Relaxed structures: P-4m2 CdZnTe2(100) [zincblende (110)] on P-43m Cu3VS4(110)

3 cells of CdZnTe2(100) on 2 of Cu3VS4(110), with [011] along [1-10]; the film is strained by −1.6% and −3.3% in the plane and +2.5% along its normal. The learned potential PET-MAD placed the film on the substrate, for up to three pairs of terminations. DFT then relaxed up to 6 Å on each side of the interface, with the rest of the substrate held and the rest of the film rigid, and the same atoms of each slab alone.

The interface (15 Cd, 36 Cu, 48 S, 30 Te, 12 V and 15 Zn atoms), relaxed in r2SCAN+rVV10:
156
Lattice="0 7.5549 0 -10.6843 0 0 0 0 60.48" pbc="T T F"
S -6.729 0.12 7.709
S -1.387 0.12 7.709
Cu -7.782 1.986 8.071
Cu -2.44 1.986 8.071
Cu -5.342 0.023 9.52
Cu 0 0.023 9.52
S -9.258 5.793 9.481
S -3.916 5.793 9.481
V -8.016 7.538 9.515
V -2.674 7.538 9.515
S -9.322 1.861 9.603
S -3.98 1.861 9.603
S -6.744 7.523 11.321
S -1.402 7.523 11.321
Cu -7.989 1.869 11.447
Cu -2.647 1.869 11.447
Cu -8.056 5.657 11.409
Cu -2.714 5.657 11.409
S -6.742 3.78 11.525
S -1.4 3.78 11.525
S -9.287 1.975 13.324
S -3.945 1.975 13.324
V -8.013 3.777 13.324
Cu -5.342 3.777 13.324
V -2.671 3.777 13.324
Cu 0 3.777 13.324
S -9.287 5.58 13.324
S -3.945 5.58 13.324
S -6.739 3.777 15.126
S -1.397 3.777 15.126
Cu -8.013 1.889 15.213
Cu -2.671 1.889 15.213
Cu -8.013 5.666 15.213
Cu -2.671 5.666 15.213
S -6.739 0 15.299
S -1.397 0 15.299
V -8.013 0 17.102
Cu -5.342 0 17.102
V -2.671 0 17.102
Cu 0 0 17.102
S -9.287 1.802 17.102
S -3.945 1.802 17.102
S -9.287 5.753 17.102
S -3.945 5.753 17.102
S -6.739 0 18.904
S -1.397 0 18.904
Cu -8.013 1.889 18.99
Cu -2.671 1.889 18.99
Cu -8.013 5.666 18.99
Cu -2.671 5.666 18.99
S -6.739 3.777 19.077
S -1.397 3.777 19.077
S -9.287 1.975 20.879
S -3.945 1.975 20.879
V -8.013 3.777 20.879
Cu -5.342 3.777 20.879
V -2.671 3.777 20.879
Cu 0 3.777 20.879
S -9.287 5.58 20.879
S -3.945 5.58 20.879
S -6.739 3.777 22.681
S -1.397 3.777 22.681
Cu -8.013 1.889 22.768
Cu -2.671 1.889 22.768
Cu -8.013 5.666 22.768
Cu -2.671 5.666 22.768
S -6.739 0 22.854
S -1.397 0 22.854
S -9.331 1.735 24.598
S -3.965 5.819 24.634
Cu -5.34 0.083 24.657
V -2.667 0.052 24.657
S -3.912 1.869 24.683
S -9.247 5.69 24.713
V -8.014 7.514 24.656
Cu 0.001 7.461 24.654
S -6.741 0.002 26.454
S -1.39 0.05 26.453
Cu -8.123 1.842 26.466
Cu -2.75 5.761 26.527
Cu -2.537 2.016 26.551
S -6.715 3.638 26.571
S -1.341 3.977 26.643
Cu -7.887 5.604 26.615
S -9.443 2.002 28.297
Cu -5.25 3.562 28.342
S -4.152 5.62 28.322
V -7.926 3.504 28.417
V -2.624 3.996 28.441
Cu -10.583 4 28.452
S -3.596 2.066 28.552
S -8.861 5.508 28.725
S -6.572 3.01 30.1
Cu -2.878 6.145 30.06
S -1.375 4.517 30.18
Cu -7.481 5.004 30.413
Te -3.081 0.394 31.846
Cd -5.772 1.266 31.913
Te -9.765 2.647 32.082
Cd -1.826 2.869 32.179
Te -6.589 6.142 32.394
Cd -9.243 5.264 32.622
Te -3.09 4.431 34.193
Zn -2.332 6.949 34.218
Te -6.615 2.194 34.408
Zn -5.714 4.641 34.4
Te -10.376 7.035 34.377
Zn -9.241 1.897 34.474
Te -2.936 0.523 36.566
Cd -5.681 0.773 36.616
Cd -2.227 3.233 36.575
Cd -9.332 5.726 36.615
Te -10.118 3.061 36.655
Te -6.538 5.683 36.672
Zn -9.297 1.961 38.884
Te -6.676 2.032 38.884
Zn -5.736 4.479 38.884
Te -3.114 4.55 38.884
Zn -2.175 6.998 38.884
Te -10.237 7.068 38.884
Te -2.964 0.562 41.154
Cd -5.739 0.71 41.155
Te -10.087 3.08 41.154
Cd -2.177 3.228 41.155
Te -6.526 5.598 41.154
Cd -9.3 5.747 41.155
Zn -9.297 1.961 43.424
Te -6.676 2.032 43.425
Zn -5.736 4.479 43.424
Te -3.114 4.55 43.425
Zn -2.175 6.998 43.424
Te -10.237 7.068 43.425
Te -2.964 0.562 45.695
Cd -5.739 0.71 45.695
Te -10.087 3.08 45.695
Cd -2.177 3.228 45.695
Te -6.526 5.598 45.695
Cd -9.3 5.747 45.695
Zn -9.297 1.961 47.964
Te -6.676 2.032 47.965
Zn -5.736 4.479 47.964
Te -3.114 4.55 47.965
Zn -2.175 6.998 47.964
Te -10.237 7.068 47.965
Te -3.005 0.626 50.154
Te -10.127 3.145 50.154
Te -6.566 5.663 50.154
Cd -5.802 0.804 50.363
Cd -2.24 3.322 50.363
Cd -9.363 5.84 50.363
Zn -9.056 1.629 51.95
Zn -5.495 4.148 51.95
Zn -1.933 6.666 51.95
Te -6.624 1.966 52.78
Te -3.062 4.484 52.78
Te -10.185 7.002 52.78

The strained slab of P-4m2 CdZnTe2(100) [zincblende (110)] alone (15 Cd, 30 Te and 15 Zn atoms), relaxed in r2SCAN+rVV10:
60
Lattice="0 7.5549 0 -10.6843 0 0 0 0 34.56" pbc="T T F"
Te -2.81 0.359 6.845
Te -9.932 2.877 6.847
Te -6.371 5.395 6.846
Cd -5.438 0.301 7.594
Cd -1.877 2.82 7.595
Cd -8.999 5.338 7.595
Zn -9.297 1.976 9.215
Zn -5.736 4.495 9.215
Zn -2.175 7.013 9.215
Te -6.666 2.03 9.327
Te -3.104 4.547 9.327
Te -10.227 7.065 9.328
Te -2.946 0.546 11.533
Te -10.069 3.065 11.532
Te -6.508 5.584 11.533
Cd -5.721 0.697 11.591
Cd -2.159 3.215 11.591
Cd -9.282 5.733 11.591
Zn -9.297 1.966 13.819
Te -6.676 2.036 13.819
Zn -5.736 4.484 13.819
Te -3.114 4.554 13.819
Zn -2.175 7.002 13.819
Te -10.237 7.073 13.819
Te -2.964 0.566 16.089
Cd -5.739 0.715 16.089
Te -10.087 3.085 16.089
Cd -2.178 3.233 16.089
Te -6.526 5.603 16.089
Cd -9.3 5.751 16.089
Zn -9.297 1.966 18.359
Te -6.676 2.036 18.359
Zn -5.736 4.484 18.359
Te -3.114 4.554 18.359
Zn -2.175 7.002 18.359
Te -10.237 7.073 18.359
Te -2.964 0.566 20.629
Cd -5.739 0.715 20.63
Te -10.087 3.085 20.629
Cd -2.178 3.233 20.63
Te -6.526 5.603 20.629
Cd -9.3 5.751 20.63
Zn -9.297 1.966 22.899
Te -6.676 2.036 22.899
Zn -5.736 4.484 22.899
Te -3.114 4.554 22.899
Zn -2.175 7.002 22.899
Te -10.237 7.073 22.899
Te -3.005 0.631 25.089
Te -10.127 3.149 25.089
Te -6.566 5.668 25.089
Cd -5.802 0.808 25.298
Cd -2.24 3.327 25.298
Cd -9.363 5.845 25.298
Zn -9.056 1.634 26.885
Zn -5.495 4.152 26.885
Zn -1.933 6.67 26.885
Te -6.624 1.97 27.714
Te -3.063 4.489 27.714
Te -10.185 7.007 27.714

The interface (15 Cd, 36 Cu, 48 S, 30 Te, 12 V and 15 Zn atoms), relaxed in r2SCAN+rVV10:
156
Lattice="0 7.5549 0 -10.6843 0 0 0 0 60.48" pbc="T T F"
S -6.729 0.12 7.765
S -1.387 0.12 7.765
Cu -7.782 1.986 8.127
Cu -2.44 1.986 8.127
S -9.258 5.793 9.537
S -3.916 5.793 9.537
Cu -5.342 0.023 9.576
Cu 0 0.023 9.576
V -8.016 7.538 9.571
V -2.674 7.538 9.571
S -9.322 1.861 9.659
S -3.98 1.861 9.659
S -6.744 7.523 11.377
S -1.402 7.523 11.377
Cu -7.989 1.869 11.503
Cu -2.647 1.869 11.503
Cu -8.056 5.657 11.465
Cu -2.714 5.657 11.465
S -6.742 3.78 11.581
S -1.4 3.78 11.581
S -9.287 1.975 13.38
S -3.945 1.975 13.38
V -8.013 3.777 13.38
Cu -5.342 3.777 13.38
V -2.671 3.777 13.38
Cu 0 3.777 13.38
S -9.287 5.58 13.38
S -3.945 5.58 13.38
S -6.739 3.777 15.182
S -1.397 3.777 15.182
Cu -8.013 1.889 15.269
Cu -2.671 1.889 15.269
Cu -8.013 5.666 15.269
Cu -2.671 5.666 15.269
S -6.739 0 15.356
S -1.397 0 15.356
V -8.013 0 17.158
Cu -5.342 0 17.158
V -2.671 0 17.158
Cu 0 0 17.158
S -9.287 1.802 17.158
S -3.945 1.802 17.158
S -9.287 5.753 17.158
S -3.945 5.753 17.158
S -6.739 0 18.96
S -1.397 0 18.96
Cu -8.013 1.889 19.046
Cu -2.671 1.889 19.046
Cu -8.013 5.666 19.046
Cu -2.671 5.666 19.046
S -6.739 3.777 19.133
S -1.397 3.777 19.133
S -9.287 1.975 20.935
S -3.945 1.975 20.935
V -8.013 3.777 20.935
Cu -5.342 3.777 20.935
V -2.671 3.777 20.935
Cu 0 3.777 20.935
S -9.287 5.58 20.935
S -3.945 5.58 20.935
S -6.739 3.777 22.737
S -1.397 3.777 22.737
Cu -8.013 1.889 22.824
Cu -2.671 1.889 22.824
Cu -8.013 5.666 22.824
Cu -2.671 5.666 22.824
S -6.739 0 22.911
S -1.397 0 22.911
V -8.017 0.029 24.713
Cu -10.681 0.071 24.698
S -3.972 1.744 24.679
S -9.262 1.846 24.741
S -9.323 5.801 24.679
Cu -5.343 7.472 24.724
V -2.664 7.522 24.713
S -3.897 5.695 24.753
S -6.756 7.553 26.52
S -1.376 7.552 26.502
Cu -2.737 1.845 26.558
S -6.787 3.903 26.604
Cu -2.481 5.576 26.587
Cu -8.146 5.727 26.596
Cu -7.958 1.931 26.657
S -1.311 3.61 26.732
S -4.117 2.052 28.338
Cu -5.27 4.029 28.301
S -9.513 5.539 28.427
V -2.66 3.611 28.479
V -7.937 3.926 28.489
Cu -10.631 3.504 28.599
S -3.637 5.607 28.552
S -8.939 2.02 28.709
S -6.542 4.553 30.094
Cu -2.332 5.342 30.33
S -1.514 3.281 30.364
Cu -8.627 5.487 30.454
Te -5.238 1.399 31.734
Zn -2.687 1.863 32.048
Te -1.582 6.964 32.014
Zn -6.409 3.634 32.337
Te -9.067 3.882 32.341
Zn -9.864 6.309 32.725
Cd -5.978 0.374 34.186
Cd -2.642 5.554 34.235
Te -5.425 5.172 34.298
Te -2.007 2.816 34.438
Te -8.822 0.264 34.528
Cd -9.985 2.784 34.77
Te -5.305 1.627 36.624
Zn -6.113 4.129 36.632
Te -1.712 6.724 36.628
Zn -2.699 1.609 36.706
Zn -9.768 6.653 36.706
Te -8.759 4.236 36.751
Te -8.969 0.215 38.945
Cd -6.194 0.363 38.945
Te -1.846 2.733 38.945
Cd -9.756 2.882 38.945
Te -5.408 5.251 38.945
Cd -2.633 5.4 38.945
Zn -2.636 1.614 41.214
Te -5.258 1.685 41.215
Zn -6.197 4.133 41.214
Te -8.819 4.203 41.215
Zn -9.759 6.651 41.214
Te -1.696 6.721 41.215
Te -8.969 0.215 43.485
Cd -6.194 0.363 43.485
Te -1.846 2.733 43.485
Cd -9.756 2.882 43.485
Te -5.408 5.251 43.485
Cd -2.633 5.4 43.485
Zn -2.636 1.614 45.754
Te -5.258 1.685 45.755
Zn -6.197 4.133 45.754
Te -8.819 4.203 45.755
Zn -9.759 6.651 45.754
Te -1.696 6.721 45.755
Te -8.969 0.215 48.025
Cd -6.194 0.363 48.025
Te -1.846 2.733 48.025
Cd -9.756 2.882 48.025
Te -5.408 5.251 48.025
Cd -2.633 5.4 48.025
Te -5.245 1.71 50.26
Te -8.806 4.228 50.26
Te -1.683 6.746 50.26
Zn -2.606 1.661 50.35
Zn -6.168 4.179 50.35
Zn -9.729 6.697 50.35
Cd -10.029 2.504 51.994
Cd -2.906 5.022 51.994
Cd -6.468 7.541 51.994
Te -9.101 0.037 52.729
Te -1.978 2.555 52.729
Te -5.54 5.074 52.729

The strained slab of P-4m2 CdZnTe2(100) [zincblende (110)] alone (15 Cd, 30 Te and 15 Zn atoms), relaxed in r2SCAN+rVV10:
60
Lattice="0 7.5549 0 -10.6843 0 0 0 0 34.56" pbc="T T F"
Te -5.319 1.585 6.84
Te -8.88 4.104 6.84
Te -1.757 6.622 6.84
Zn -2.893 1.24 7.691
Zn -6.455 3.758 7.691
Zn -10.016 6.277 7.692
Cd -6.162 0.394 9.23
Cd -9.724 2.912 9.23
Cd -2.601 5.431 9.23
Te -8.951 0.228 9.499
Te -1.828 2.746 9.499
Te -5.39 5.265 9.499
Te -5.276 1.64 11.623
Te -8.837 4.158 11.623
Te -1.714 6.676 11.623
Zn -2.648 1.576 11.723
Zn -6.21 4.094 11.723
Zn -9.771 6.612 11.723
Te -8.958 0.207 13.936
Cd -6.183 0.356 13.936
Te -1.835 2.726 13.936
Cd -9.745 2.874 13.936
Te -5.397 5.244 13.936
Cd -2.622 5.392 13.936
Zn -2.625 1.607 16.206
Te -5.247 1.677 16.206
Zn -6.186 4.125 16.206
Te -8.808 4.196 16.206
Zn -9.748 6.643 16.206
Te -1.685 6.714 16.206
Te -8.958 0.207 18.476
Cd -6.183 0.356 18.477
Te -1.835 2.726 18.476
Cd -9.745 2.874 18.477
Te -5.397 5.244 18.476
Cd -2.622 5.392 18.477
Zn -2.625 1.607 20.746
Te -5.247 1.677 20.747
Zn -6.186 4.125 20.746
Te -8.808 4.196 20.747
Zn -9.748 6.643 20.746
Te -1.685 6.714 20.747
Te -8.958 0.207 23.017
Cd -6.183 0.356 23.017
Te -1.835 2.726 23.017
Cd -9.745 2.874 23.017
Te -5.397 5.244 23.017
Cd -2.622 5.392 23.017
Te -5.234 1.702 25.252
Zn -2.595 1.653 25.342
Te -8.795 4.221 25.252
Zn -6.157 4.171 25.342
Zn -9.718 6.69 25.342
Te -1.672 6.739 25.252
Cd -10.018 2.497 26.985
Cd -2.895 5.015 26.985
Cd -6.457 7.533 26.985
Te -9.09 0.03 27.72
Te -1.967 2.548 27.72
Te -5.529 5.066 27.72
